Relaxed structures: P-3m1 La2O3(0001) on I4/mmm Ba2HfS4(001)

9 cells of La2O3(0001) on 5 of Ba2HfS4(001), with [1-100] along [1-10]; the film is strained by +2.4% and −1.5% in the plane and −0.4% along its normal. The learned potential PET-MAD placed the film on the substrate, for up to three pairs of terminations. DFT then relaxed up to 6 Å on each side of the interface, with the rest of the substrate held and the rest of the film rigid, and the same atoms of each slab alone.

The strained slab of P-3m1 La2O3(0001) alone (54 La and 81 O atoms), relaxed in r2SCAN+rVV10:
135
Lattice="4.9221 4.9221 0 -14.7663 9.8442 0 0 0 30.24" pbc="T T F"
O -1.664 1.597 7.014
O -4.398 4.338 7.029
O -3.294 8.155 7.04
O -6.033 10.89 7.006
O -8.773 13.628 7.002
O 2.177 2.697 7.084
O -0.559 5.426 7.093
O -7.129 7.074 7.082
O -9.857 9.809 7.114
La 0.55 1.07 7.636
La -2.19 3.797 7.644
La -4.903 6.545 7.643
La -1.083 7.655 7.643
La -11.495 8.17 7.64
La -3.833 10.371 7.642
La 1.663 4.919 7.652
La -7.63 9.293 7.652
La -10.369 12.039 7.651
O 3.801 4.317 9.126
O 1.073 7.06 9.133
O -5.508 8.702 9.134
O -8.206 11.458 9.123
O -0.093 3.156 9.168
O -6.62 4.814 9.152
O -2.827 5.923 9.158
O -9.392 7.523 9.172
O -12.147 10.268 9.172
La -1.735 1.524 10.627
La 2.075 2.596 10.622
La -4.477 4.254 10.625
La -0.655 5.334 10.623
La -7.221 6.978 10.623
La -3.381 8.075 10.625
La -9.96 9.706 10.621
La -6.107 10.82 10.627
La -8.843 13.556 10.627
O 0.473 0.999 11.297
O -2.261 3.737 11.288
O 1.563 4.819 11.258
O -5.006 6.47 11.275
O -1.164 7.547 11.271
O -11.553 8.111 11.296
O -7.741 9.197 11.256
O -3.893 10.289 11.288
O -10.468 11.924 11.254
O -1.756 1.501 13.061
O 2.072 2.595 13.061
O -4.491 4.235 13.061
O -0.663 5.329 13.061
O -7.225 6.97 13.061
O -3.397 8.064 13.061
O -9.96 9.704 13.061
O -6.132 10.798 13.061
O -8.866 13.533 13.061
La 0.464 0.986 13.71
La -2.271 3.721 13.71
La 1.558 4.814 13.71
La -5.005 6.455 13.71
La -1.177 7.549 13.71
La -11.568 8.096 13.71
La -7.74 9.19 13.71
La -3.911 10.284 13.71
La -10.474 11.924 13.71
O -0.107 3.147 15.196
O 3.721 4.241 15.196
O -6.67 4.787 15.196
O -2.842 5.881 15.196
O 0.986 6.975 15.196
O -9.405 7.522 15.196
O -5.576 8.616 15.196
O -12.139 10.257 15.196
O -8.311 11.35 15.196
La -1.766 1.49 16.678
La 2.062 2.584 16.678
La -4.5 4.224 16.678
La -0.672 5.318 16.678
La -7.235 6.959 16.678
La -3.407 8.053 16.678
La -9.969 9.693 16.678
La -6.141 10.787 16.678
La -8.876 13.522 16.678
O 0.452 0.973 17.33
O -2.283 3.708 17.33
O 1.545 4.801 17.33
O -5.017 6.442 17.33
O -1.189 7.536 17.33
O -11.58 8.083 17.33
O -7.752 9.177 17.33
O -3.924 10.27 17.33
O -10.486 11.911 17.33
O -1.773 1.483 19.094
O 2.055 2.577 19.094
O -4.508 4.218 19.094
O -0.68 5.311 19.094
O -7.242 6.952 19.094
O -3.414 8.046 19.094
O -9.977 9.687 19.094
O -6.149 10.78 19.094
O -8.883 13.515 19.094
La 0.443 0.967 19.761
La -2.291 3.701 19.761
La 1.537 4.795 19.761
La -5.026 6.435 19.761
La -1.198 7.529 19.761
La -11.589 8.076 19.761
La -7.76 9.17 19.761
La -3.932 10.264 19.761
La -10.495 11.905 19.761
O -0.142 3.111 21.248
O 3.687 4.205 21.248
O -6.705 4.752 21.248
O -2.876 5.846 21.248
O 0.952 6.94 21.248
O -9.439 7.487 21.248
O -5.611 8.581 21.248
O -12.174 10.221 21.248
O -8.345 11.315 21.248
La -1.869 1.393 22.782
La 1.959 2.487 22.782
La -4.603 4.128 22.782
La -0.775 5.222 22.782
La -7.338 6.862 22.782
La -3.51 7.956 22.782
La -10.072 9.597 22.782
La -6.244 10.691 22.782
La -8.979 13.425 22.782
O 0.351 0.876 23.397
O -2.383 3.61 23.397
O 1.445 4.704 23.397
O -5.118 6.345 23.397
O -1.29 7.439 23.397
O -11.681 7.985 23.397
O -7.852 9.079 23.397
O -4.024 10.173 23.397
O -10.587 11.814 23.397
